Relaxed structures: Pnma YF3(010) on Imma SiB3(010)

2 cells of YF3(010) on 1 of SiB3(010), with [100] along [001]; the film is strained by −2.7% and −3.8% in the plane and +2.4% along its normal. The learned potential PET-MAD placed the film on the substrate, for up to three pairs of terminations. DFT then relaxed up to 6 Å on each side of the interface, with the rest of the substrate held and the rest of the film rigid, and the same atoms of each slab alone.

The strained slab of Pnma YF3(010) alone (72 F and 24 Y atoms), relaxed in r2SCAN+rVV10:
96
Lattice="6.1996 0 0 0 8.3524 0 0 0 33.6" pbc="T T F"
F 0.003 1.655 6.756
F 3.103 2.721 6.755
F 0.004 5.834 6.755
F 3.103 6.899 6.756
F 3.983 0.755 8.019
Y 1.796 1.469 8.045
Y 4.896 2.909 8.045
F 0.883 3.623 8.015
F 3.983 4.931 8.014
Y 1.796 5.645 8.045
Y 4.896 7.085 8.044
F 0.884 7.799 8.019
F 6.168 1.637 9.37
F 3.067 2.743 9.369
F 6.167 5.812 9.369
F 3.069 6.917 9.37
F 2.037 0.671 10.243
F 5.136 3.706 10.244
F 2.036 4.847 10.242
F 5.137 7.882 10.244
Y 0.194 0.88 11.554
F 4.218 1.481 11.559
F 1.117 2.897 11.558
Y 3.293 3.497 11.554
Y 0.194 5.057 11.554
F 4.217 5.657 11.559
F 1.117 7.074 11.557
Y 3.294 7.673 11.554
F 2.043 0.683 12.848
F 2.043 4.859 12.848
F 5.144 3.697 12.851
F 5.144 7.874 12.851
F 6.167 1.603 13.756
F 3.064 2.768 13.753
F 6.167 5.779 13.756
F 3.064 6.944 13.753
F 3.994 0.811 15.05
F 0.894 3.561 15.049
F 3.994 4.987 15.05
F 0.894 7.737 15.049
Y 1.822 1.392 15.051
Y 4.918 2.973 15.051
Y 1.822 5.568 15.051
Y 4.918 7.149 15.051
F 6.167 1.606 16.348
F 3.064 2.767 16.348
F 6.167 5.782 16.348
F 3.064 6.944 16.348
F 2.043 0.684 17.253
F 5.146 3.696 17.252
F 2.043 4.86 17.253
F 5.146 7.872 17.252
Y 0.188 0.897 18.549
F 1.116 2.904 18.549
Y 3.291 3.492 18.549
Y 0.188 5.073 18.549
F 1.116 7.081 18.549
Y 3.291 7.668 18.549
F 4.215 1.477 18.55
F 4.215 5.653 18.55
F 2.043 0.683 19.844
F 5.144 3.697 19.848
F 2.043 4.859 19.844
F 5.144 7.874 19.848
F 3.064 2.768 20.75
F 3.064 6.944 20.75
F 6.167 1.603 20.752
F 6.167 5.779 20.752
F 3.995 0.811 22.046
F 0.895 3.562 22.047
F 3.995 4.988 22.046
F 0.895 7.738 22.047
Y 1.818 1.4 22.056
Y 4.917 2.973 22.056
Y 1.818 5.576 22.056
Y 4.917 7.149 22.056
F 6.172 1.613 23.361
F 3.073 2.76 23.36
F 6.172 5.789 23.361
F 3.073 6.936 23.36
F 2.04 0.653 24.241
F 5.14 3.72 24.241
F 2.04 4.829 24.241
F 5.14 7.897 24.241
Y 0.207 0.825 25.569
F 4.223 1.53 25.597
F 1.123 2.847 25.599
Y 3.307 3.551 25.569
Y 0.207 5.001 25.569
F 4.223 5.707 25.597
F 1.123 7.023 25.599
Y 3.307 7.727 25.569
F 2 0.638 26.868
F 5.101 3.736 26.867
F 2 4.814 26.868
F 5.101 7.912 26.867
